Relaxed point defects in Sn3O4F4 (P-4m2)

Each is one defect in a periodic cell, named by the atoms that it adds and removes. Nearby atoms may have rearranged, and its site needn't be the most stable one. Unless it was free, the lattice is the bulk crystal's, which may come from another functional.

One interstitial H atom (F32HO32Sn24, charge +1), loosely relaxed in r2SCAN+rVV10:
89
Lattice="-8.0421 -8.0421 0 8.0421 -8.0421 0 0 -8.0421 8.7059" pbc="T T T"
Sn -0.001 -12.069 0.005
Sn 4.013 -12.032 0.018
Sn 4.014 -8.073 0.018
Sn -0.001 -8.036 0.005
Sn 8.028 -8.044 0.001
Sn -0.015 -4.018 0.001
H -2.777 -10.056 0.16
O -3.755 -10.053 0.32
O -0.025 -2.01 0.446
O -0.002 -14.076 0.457
O -0.056 -10.052 0.455
O 4.033 -10.053 0.489
O 4.015 -6.076 0.487
O -4.028 -5.988 0.487
O -0.002 -6.028 0.457
O -4.033 -12.028 2.04
O -4.032 -8.078 2.039
O 0.013 -16.085 2.085
O 0.013 -12.063 2.088
O 4.031 -12.06 2.112
O 0.013 -8.042 2.088
O 4.031 -8.046 2.112
O 0.012 -4.02 2.085
F -5.979 -10.053 2.201
F 2.021 -14.112 2.412
F -2.013 -14.03 2.412
F -2.017 -10.055 2.382
F 2.026 -10.055 2.396
F 6.05 -10.054 2.439
F -2.013 -6.079 2.41
F 2.021 -5.997 2.413
Sn 0.026 -18.095 2.511
Sn 0.006 -14.075 2.53
Sn 0.021 -10.052 2.528
Sn 0.006 -6.03 2.53
Sn -4.016 -14.084 2.556
Sn 4.026 -14.064 2.556
Sn -4.011 -10.053 2.591
Sn 4.041 -10.053 2.563
F 2.001 -12.081 4.244
F 2.002 -8.03 4.244
F -2.041 -16.069 4.255
F 2.009 -16.124 4.27
F 6.002 -12.083 4.256
F -6.036 -12.026 4.268
F -2.055 -12.042 4.273
F -2.055 -8.066 4.274
F 0.036 -18.093 4.427
F -0.008 -14.075 4.448
F -0.012 -10.052 4.443
F -0.009 -6.029 4.448
F 4.01 -14.129 4.468
F -4.034 -14.017 4.468
F -4.052 -10.053 4.498
F 4.014 -10.053 4.479
Sn -2.01 -16.081 6.171
Sn 2.006 -16.088 6.192
Sn -6.037 -12.063 6.191
Sn -2.025 -12.063 6.193
Sn 1.987 -12.063 6.16
Sn 6.031 -12.068 6.172
Sn -2.024 -8.044 6.194
Sn 1.988 -8.046 6.16
F -2.033 -18.096 6.293
F 1.981 -18.096 6.328
F -6.047 -14.077 6.329
F -2.016 -14.076 6.332
F 1.995 -14.073 6.328
F 6.026 -14.074 6.335
F -2.008 -10.054 6.313
F 2.022 -10.054 6.266
O -0.012 -20.113 6.63
O -0.011 -16.08 6.63
O 4.011 -16.091 6.64
O -4.032 -16.04 6.606
O -4.032 -12.06 6.64
O -0.008 -12.068 6.626
O 4.009 -12.111 6.606
O -0.008 -8.041 6.626
O -6.031 -16.141 8.248
O 2.011 -12.007 8.248
O -2.035 -20.057 8.261
O 2.004 -20.096 8.265
O -2.034 -16.13 8.26
O 2.004 -16.094 8.266
O 6.021 -16.081 8.263
O -2.022 -12.067 8.262
Sn -4.053 -15.96 8.671
Sn 3.988 -12.188 8.671
